Relaxed surfaces of PdCuAl2O4 (R-3m)

Miller indices refer to the conventional cell with roughly a = 2.8 Å, c = 34.8 Å. A slab's termination, or an adsorbate's site, needn't be the most stable one. Unless it was free, the lattice is the bulk crystal's, which may come from another functional.

A (10-14) slab (10 Al, 5 Cu, 20 O and 5 Pd atoms), relaxed in r2SCAN:
40
Lattice="2.8372 0 0 0 12.0777 0 0 0 24.8413" pbc="T T F"
O 0 1.932 7.161
O 0 7.794 7.223
Al 1.419 2.875 7.745
Cu 0 6.007 7.702
Pd 0 12.062 7.737
Al 1.419 8.762 7.807
O 0 4.179 8.098
O 0 10.037 8.174
O 1.419 2.607 9.562
O 1.419 8.478 9.63
Al 0 3.761 10.023
Pd 1.419 0.652 10.089
Cu 1.419 6.687 10.091
Al 0 9.655 10.072
O 1.419 4.897 10.538
O 1.419 10.78 10.598
O 0 3.288 11.872
O 0 9.17 11.932
Pd 0 1.333 12.421
Al 1.419 4.424 12.396
Cu 0 7.372 12.421
Al 1.419 10.32 12.445
O 0 5.574 12.91
O 0 11.455 12.97
O 1.419 3.963 14.243
O 1.419 9.846 14.303
Pd 1.419 2.014 14.753
Al 0 5.088 14.77
Cu 1.419 8.057 14.75
Al 0 10.983 14.818
O 1.419 6.266 15.212
O 1.419 0.059 15.279
O 0 4.706 16.667
O 0 10.565 16.743
Al 1.419 5.982 17.034
Pd 0 2.682 17.105
Cu 0 8.736 17.139
Al 1.419 11.868 17.097
O 0 6.95 17.618
O 0 0.734 17.681

A (10-17) slab (20 Al, 10 Cu, 40 O and 10 Pd atoms), relaxed in r2SCAN:
80
Lattice="2.8372 0 0 0 25.9234 0 0 0 25.2982" pbc="T T F"
Pd 0 0.048 7.343
O 1.419 8.629 7.485
O 0 21.617 7.45
Al 0 9.772 7.881
Al 1.419 22.671 7.853
O 1.419 10.984 8.031
O 0 23.98 7.962
Cu 1.419 6.993 8.242
Cu 0 19.959 8.253
O 1.419 2.911 8.407
O 0 15.881 8.439
Al 0 3.955 8.851
Al 1.419 16.902 8.857
O 1.419 5.269 8.968
O 0 18.248 8.984
Pd 1.419 1.137 9.378
Pd 0 14.087 9.379
O 1.419 22.75 9.696
O 0 9.766 9.769
Al 1.419 11.03 9.867
Al 0 23.993 9.918
O 0 12.246 10.241
O 1.419 25.201 10.231
Cu 0 8.105 10.512
Cu 1.419 21.073 10.485
O 0 3.985 10.683
O 1.419 16.959 10.696
Al 0 18.18 10.943
Al 1.419 5.215 10.954
O 0 6.412 11.237
O 1.419 19.392 11.249
Pd 0 2.171 11.579
Pd 1.419 15.129 11.575
O 0 23.839 11.834
O 1.419 10.887 11.861
Al 0 12.092 12.115
Al 1.419 25.063 12.134
O 0 0.348 12.454
O 1.419 13.322 12.458
Cu 1.419 9.198 12.649
Cu 0 22.16 12.649
O 1.419 5.074 12.84
O 0 18.048 12.845
Al 0 6.304 13.183
Al 1.419 19.257 13.164
O 1.419 7.509 13.437
O 0 20.48 13.465
Pd 1.419 3.267 13.723
Pd 0 16.225 13.719
O 1.419 24.927 14.049
O 0 11.984 14.061
Al 1.419 13.181 14.344
Al 0 0.215 14.355
O 1.419 1.437 14.602
O 0 14.411 14.615
Cu 0 10.29 14.786
Cu 1.419 23.246 14.813
O 0 6.149 15.057
O 1.419 19.118 15.067
Al 1.419 7.365 15.431
Al 0 20.327 15.38
O 0 8.629 15.529
O 1.419 21.57 15.602
Pd 0 4.309 15.919
Pd 1.419 17.259 15.92
O 0 0.148 16.314
O 1.419 13.127 16.33
Al 1.419 1.493 16.441
Al 0 14.441 16.447
O 0 2.515 16.859
O 1.419 15.484 16.891
Cu 0 24.36 17.045
Cu 1.419 11.403 17.056
O 1.419 7.411 17.267
O 0 20.339 17.337
Al 0 8.624 17.417
Al 1.419 21.648 17.445
O 1.419 9.766 17.813
O 0 22.703 17.848
Pd 0 18.347 17.955
